Relaxed structures from a DFT study of these cases:
- the reaction O-H* + HfCp(NMe2)3 → O-Hf(C5H5)(NMe2)2* + HNMe2 (HfCp(NMe2)3 = (cyclopentadienyl)tris(dimethylamido)hafnium) at a full inhibitor layer of butanethiol (bound by BuSH + OH* → C4H9S* + H2O; 3.3 per nm²), less one molecule per cell, on amorphous HfO2 with 6.7 OH per nm²
- (cyclopentadienyl)tris(dimethylamido)hafnium adsorbed on a full inhibitor layer of butanethiol (bound by BuSH + OH* → C4H9S* + H2O; 3.3 per nm²), less one molecule per cell, on amorphous HfO2 with 6.7 OH per nm²
- the reaction [C4H9S]* + HfCp(NMe2)3 → NMe2* + [C4H9S]Hf(C5H5)(NMe2)2 (HfCp(NMe2)3 = (cyclopentadienyl)tris(dimethylamido)hafnium) at a full inhibitor layer of butanethiol (bound by BuSH + OH* → C4H9S* + H2O; 3.3 per nm²), less one molecule per cell, on amorphous HfO2 with 6.7 OH per nm²
- the reaction [C4H9S]* + HfCp(NMe2)3 → NMe2* + [C4H9S]Hf(C5H5)(NMe2)2 (HfCp(NMe2)3 = (cyclopentadienyl)tris(dimethylamido)hafnium) at a full inhibitor layer of butanethiol (bound by BuSH + OH* → C4H9S* + H2O; 3.3 per nm²) on amorphous HfO2 with 6.7 OH per nm²
- (cyclopentadienyl)tris(dimethylamido)hafnium adsorbed on a full inhibitor layer of butanethiol (bound by BuSH + OH* → C4H9S* + H2O; 3.3 per nm²) on amorphous HfO2 with 6.7 OH per nm²
- the reaction O-H* + HfCp(NMe2)3 → O-Hf(C5H5)(NMe2)2* + HNMe2 (HfCp(NMe2)3 = (cyclopentadienyl)tris(dimethylamido)hafnium) at a full inhibitor layer of butanethiol (bound by BuSH + OH* → C4H9S* + H2O; 3.3 per nm²) on amorphous HfO2 with 6.7 OH per nm²

They can include metastable forms and reference structures, such as a clean host or a free molecule. Learned potentials proposed many of the starting structures, and made any amorphous part.

A slab (C10H35Hf28NO60S2), relaxed in r2SCAN+rVV10 with the first 49 atoms held:
136
Lattice="11.0452 0 0 -0.3012 10.8186 0 0 0 35" pbc="T T F"
H 3.936 6.808 6
O 4.147 7.473 6.655
H 0.503 1.544 7.021
H 2.618 3.776 7.005
O 1.034 0.885 7.479
O 1.971 3.436 7.627
H 6.892 8.544 7.691
O 1.544 9.102 7.869
O 9.528 8.735 8.066
Hf 3.057 7.979 8.209
H 4.377 10.627 8.22
O 2.018 6.307 8.3
O 4.565 9.685 8.311
O 6.901 8.257 8.61
Hf -0.088 9.996 8.559
O 10.165 4.413 8.75
Hf 2.333 1.742 8.914
O 4.261 1.958 8.916
Hf 1.026 4.792 8.981
H 6.879 6.044 8.958
O 9.872 0.572 9.287
O 6.962 5.309 9.578
O 7.571 2.533 9.751
Hf 8.725 8.243 9.782
O 1.72 0.124 9.932
Hf 5.617 9.168 10.042
O 1.548 3.061 10.13
Hf 8.717 4.309 10.109
O 3.958 7.954 10.117
Hf 5.618 2.347 10.356
O 9.403 6.454 10.389
O 10.53 9.066 10.431
O 5.564 0.263 10.567
Hf 8.797 1.012 10.78
O 7.66 9.826 10.836
O 0.983 5.385 10.872
O 5.046 4.194 10.951
O 6.887 7.56 10.973
O 9.74 2.813 11.216
Hf 6.206 5.764 11.69
O 1.466 8.172 11.661
Hf 0.733 10.249 11.7
Hf -0.152 6.857 11.828
Hf 0.517 3.438 11.92
O 7.726 4.499 11.956
O 4.279 2.079 12.061
O 6.846 1.814 12.203
Hf 3.387 7.977 12.179
O 5.192 9.052 12.168
O 9.96 0.187 12.264
O 1 1.497 12.351
O 4.196 6.157 12.381
O 10.281 5.035 12.61
O 2.805 10.186 12.581
Hf 5.127 0.313 12.689
Hf 7.389 8.744 12.724
Hf 4.025 3.958 12.796
O 9.393 8.114 12.808
O 2.046 4.142 13.177
O 6.845 6.876 13.379
O 6.666 10.457 13.539
Hf 7.368 3.172 13.607
O 5.779 4.4 13.596
O 0.422 9.889 13.707
O 0.388 6.845 13.928
Hf 10.785 1.072 13.993
O -0.024 3.147 14.249
O 2.989 8.062 14.248
O 8.839 1.794 14.288
O 3.804 2.798 14.546
O 4.417 0.157 14.644
Hf 10.281 5.132 14.598
Hf 2.223 10.079 14.74
O 8.27 4.742 14.828
Hf 10.152 8.599 14.762
O 7.871 8.692 14.923
O 1.576 1.161 15.039
O 6.437 1.908 15.035
H 5.001 6.496 15.019
Hf 1.93 3.351 15.143
Hf 7.896 0.256 15.162
Hf 7.494 6.643 15.197
O 9.575 10.525 15.347
Hf 1.911 6.819 15.437
O 3.259 5.22 15.488
O 9.502 6.826 15.629
O 5.541 6.552 15.828
O 0.903 8.607 15.848
O 0.79 5.019 15.871
Hf 4.614 1.727 15.995
O 2.825 2.664 16.916
O 5.305 3.527 17.01
H 6.251 3.493 17.19
Hf 4.339 5.408 17.246
O 2.974 7.099 17.243
S 3.107 10.423 17.2
H 7.012 7.536 17.401
S 6.917 0.683 17.451
H 1.357 0.767 17.538
H 7.935 5.955 17.489
H 3.097 8.016 17.543
H 2.87 3.216 17.73
C 7.213 6.637 18.009
C 1.934 0.087 18.165
H 1.046 9.998 18.319
N 6.001 5.984 18.402
H 7.732 9.641 18.497
H 5.364 8.921 18.591
O 3.175 4.616 18.69
C 6.963 10.341 18.832
H 7.803 7.009 18.858
H 2.391 5.034 19.048
H 3.078 1.509 19.298
H 0.676 2.139 19.436
H 7.032 4.408 19.404
C 5.737 9.615 19.351
C 2.307 0.752 19.479
H 4.932 10.338 19.512
H 7.706 0.137 19.619
C 6.251 5.168 19.584
H 5.345 4.644 19.888
C 1.109 1.422 20.143
H 2.75 0.015 20.16
H 0.331 0.677 20.34
H 6.589 5.78 20.433
H 4.464 7.372 20.375
H 6.837 8.164 20.511
C 6.005 8.863 20.649
C 4.772 8.105 21.124
H 2.251 2.898 21.236
H 3.937 8.791 21.288
C 1.491 2.137 21.431
H 6.329 9.573 21.419
H 0.632 2.628 21.891
H 4.958 7.575 22.06
H 1.905 1.437 22.161

A molecule (C13H26HfN2S), relaxed in r2SCAN+rVV10:
43
C13H26HfN2S
C 3.099 -1.399 -2.365
C 1.744 -0.911 -2.855
C 0.597 -1.772 -2.343
C -0.783 -1.224 -2.678
S -1.171 0.386 -1.887
H 3.913 -0.779 -2.745
H 3.144 -1.375 -1.273
H 3.29 -2.428 -2.678
H 1.722 -0.899 -3.95
H 1.578 0.12 -2.533
H 0.684 -2.782 -2.764
H 0.69 -1.88 -1.255
H -1.562 -1.937 -2.404
H -0.868 -1.052 -3.753
Hf -0.797 0.279 0.548
C -2.649 -1.322 1.053
C -1.582 -2.141 0.605
C -0.541 -2.059 1.552
C -0.953 -1.178 2.581
C -2.265 -0.734 2.279
H -3.583 -1.167 0.535
H -1.571 -2.726 -0.301
H 0.414 -2.557 1.484
H -0.376 -0.893 3.448
H -2.854 -0.05 2.869
C 1.775 1.57 0.093
N 1.185 0.514 0.91
C 2.194 -0.086 1.75
H 2.573 1.176 -0.551
H 1.027 2.033 -0.557
H 2.212 2.359 0.722
H 2.661 0.663 2.405
H 1.772 -0.865 2.382
H 3.002 -0.533 1.151
C -2.962 2.347 0.732
N -1.548 2.113 0.956
C -0.917 3.253 1.584
H -3.118 3.201 0.059
H -3.432 1.481 0.257
H -3.495 2.558 1.671
H 0.136 3.052 1.776
H -1.397 3.498 2.543
H -0.988 4.146 0.948
